Relaxed surfaces of In2Rh6Si (Fm-3m)

Miller indices refer to the conventional cell with roughly a = 8.2 Å. A slab's termination, or an adsorbate's site, needn't be the most stable one. Unless it was free, the lattice is the bulk crystal's, which may come from another functional.

A (311) slab (10 In, 30 Rh and 5 Si atoms), relaxed in r2SCAN with the first 17 atoms held:
45
Lattice="5.835 0 0 -2.9175 9.6763 0 0 0 25.6323" pbc="T T F"
Rh 2.918 7.105 10.806
Rh 1.346 2.301 10.998
Rh 4.489 2.301 10.998
In 0 7.037 10.95
Rh -1.346 4.736 12.146
Rh 1.346 4.736 12.146
In 0 0 12.194
Rh 0 9.608 12.338
Si 2.918 6.158 12.816
Rh 0 2.707 13.294
In 2.918 2.639 13.438
Rh -1.346 7.579 13.486
Rh 1.346 7.579 13.486
Rh 1.571 0.338 14.634
Rh 4.264 0.338 14.634
In 0 5.278 14.682
Rh 2.918 5.21 14.826
In 0 8.37 7.338
Si 0 5.122 7.45
Rh 2.918 8.465 7.54
Rh 1.592 3.553 7.855
Rh 4.243 3.553 7.855
Rh 2.918 1.249 7.969
In 0 1.435 8.417
Rh -1.51 6.461 8.539
Rh 1.51 6.461 8.539
Rh -1.54 9.035 9.709
Rh 1.54 9.035 9.709
Rh 0 4.383 9.854
In 2.918 4.447 9.963
Si 2.918 0.94 10.183
Si 0 1.699 15.45
In 2.918 7.868 15.669
Rh 0 7.932 15.778
Rh 1.54 3.281 15.923
Rh 4.295 3.281 15.923
Rh -1.51 5.854 17.094
Rh 1.51 5.854 17.094
In 2.918 1.204 17.215
Rh 0 1.39 17.663
Rh -1.592 8.762 17.777
Rh 1.592 8.762 17.777
Rh 2.918 3.85 18.092
Si 0 7.193 18.182
In 0 3.945 18.295

A (111) slab (6 In, 18 Rh and 3 Si atoms), relaxed in r2SCAN:
27
Lattice="5.835 0 0 -2.9175 5.0533 0 0 0 26.4345" pbc="T T F"
In 0 0 7.289
Rh 2.918 0.171 7.288
Rh 1.607 2.441 7.288
Rh 4.228 2.441 7.288
Si 0 3.369 8.444
In 2.918 1.684 9.684
Rh 0 1.558 9.756
Rh -1.568 4.274 9.756
Rh 1.568 4.274 9.756
Rh 1.346 0.777 11.935
Rh 4.489 0.777 11.935
Rh 2.918 3.499 11.935
In 0 3.369 12.034
Si 2.918 1.684 13.217
In 0 0 14.4
Rh -1.346 2.592 14.499
Rh 1.346 2.592 14.499
Rh 0 4.923 14.499
Rh 0 1.811 16.679
Rh -1.349 4.148 16.679
Rh 1.349 4.148 16.679
In 2.918 1.684 16.751
Si 0 0 17.991
Rh 1.607 0.928 19.147
Rh 4.228 0.928 19.147
Rh 2.918 3.198 19.147
In 0 3.369 19.145

A (110) slab (8 In, 24 Rh and 4 Si atoms), relaxed in r2SCAN:
36
Lattice="5.835 0 0 0 8.252 0 0 0 25.785" pbc="T T F"
Rh 1.398 0 7.537
Rh 4.437 0 7.537
Si 2.918 4.126 8.133
Rh 2.918 1.939 8.559
In 0 2.106 8.614
In 0 6.146 8.614
Rh 2.918 6.312 8.559
Rh 1.409 4.126 9.894
Rh 4.426 4.126 9.894
Rh 1.599 0 10.026
Rh 4.236 0 10.026
In 2.918 2.112 11.426
Rh 0 2.228 11.382
Rh 0 6.024 11.382
In 2.918 6.14 11.426
Si 0 0 11.564
Rh 1.339 4.126 12.677
Rh 4.496 4.126 12.677
Rh 1.579 0 13.108
Rh 4.256 0 13.108
Si 2.918 4.126 14.221
Rh 2.918 1.898 14.403
In 0 2.014 14.359
In 0 6.238 14.359
Rh 2.918 6.354 14.403
Rh 1.319 4.126 15.759
Rh 4.516 4.126 15.759
Rh 1.508 0 15.891
Rh 4.327 0 15.891
In 2.918 2.02 17.171
Rh 0 2.186 17.226
Rh 0 6.065 17.226
In 2.918 6.232 17.171
Si 0 0 17.652
Rh 1.52 4.126 18.248
Rh 4.315 4.126 18.248

A (211) slab (14 In, 42 Rh and 7 Si atoms), relaxed in r2SCAN with the first 23 atoms held:
63
Lattice="5.835 0 0 0 14.2928 0 0 0 26.2609" pbc="T T F"
Rh 2.918 1.283 11.316
In 0 1.191 11.446
Si 0 4.764 11.446
In 0 8.337 11.446
Rh 2.918 8.246 11.576
Rh 1.346 13.01 12.223
Rh 4.489 13.01 12.223
Rh 1.571 6.047 12.353
Rh 4.264 6.047 12.353
Rh 0 10.812 13.001
Si 2.918 0 13.13
In 2.918 3.573 13.13
In 2.918 10.72 13.13
Rh 0 3.481 13.26
Rh 1.571 8.246 13.908
Rh 4.264 8.246 13.908
Rh 1.346 1.283 14.038
Rh 4.489 1.283 14.038
Rh 2.918 6.047 14.685
In 0 5.955 14.815
Si 0 9.529 14.815
In 0 13.102 14.815
Rh 2.918 13.01 14.945
Rh 2.918 10.036 7.483
Si 0 13.995 7.76
Rh 1.587 12.314 7.9
Rh 4.248 12.314 7.9
In 0 10.103 8.018
In 0 3.242 8.233
Rh 2.918 3.18 8.351
Rh 1.481 1.033 8.96
Rh 4.354 1.033 8.96
Rh 1.35 7.983 9.142
Rh 4.485 7.983 9.142
Rh 0 5.682 9.411
Si 2.918 9.566 9.601
In 2.918 5.744 9.669
Rh 0 13.037 9.951
In 2.918 13.152 10.021
Rh 1.561 3.394 10.577
Rh 4.274 3.394 10.577
Rh 1.354 10.812 10.64
Rh 4.481 10.812 10.64
Rh 1.354 3.481 15.621
Rh 4.481 3.481 15.621
Rh 1.561 10.899 15.684
Rh 4.274 10.899 15.684
In 2.918 1.141 16.24
Rh 0 1.255 16.31
In 2.918 8.549 16.591
Si 2.918 4.727 16.66
Rh 0 8.611 16.85
Rh 1.35 6.31 17.119
Rh 4.485 6.31 17.119
Rh 1.481 13.26 17.301
Rh 4.354 13.26 17.301
Rh 2.918 11.113 17.91
In 0 11.05 18.027
In 0 4.19 18.243
Rh 1.587 1.979 18.361
Rh 4.248 1.979 18.361
Si 0 0.298 18.501
Rh 2.918 4.257 18.778

A (100) slab (6 In, 18 Rh and 3 Si atoms), relaxed in r2SCAN with the first 9 atoms held:
27
Lattice="5.835 0 0 0 5.835 0 0 0 24.8141" pbc="T T F"
Rh 1.346 1.346 11.296
Rh 4.489 1.346 11.296
Si 2.918 2.918 11.296
Rh 1.346 4.489 11.296
Rh 4.489 4.489 11.296
Rh 0 0 13.2
In 2.918 0 13.359
In 0 2.918 13.359
Rh 2.918 2.918 13.518
Si 0 0 6.624
Rh 1.496 1.496 7.433
Rh 4.339 1.496 7.433
Rh 1.496 4.339 7.433
Rh 4.339 4.339 7.433
Rh 2.918 2.918 9.119
Rh 0 0 9.278
In 2.918 0 9.32
In 0 2.918 9.32
Rh 1.575 1.575 15.404
Rh 4.26 1.575 15.404
Rh 1.575 4.26 15.404
Rh 4.26 4.26 15.404
Si 0 0 15.454
Rh 2.918 2.918 17.266
In 2.918 0 17.397
In 0 2.918 17.397
Rh 0 0 17.624
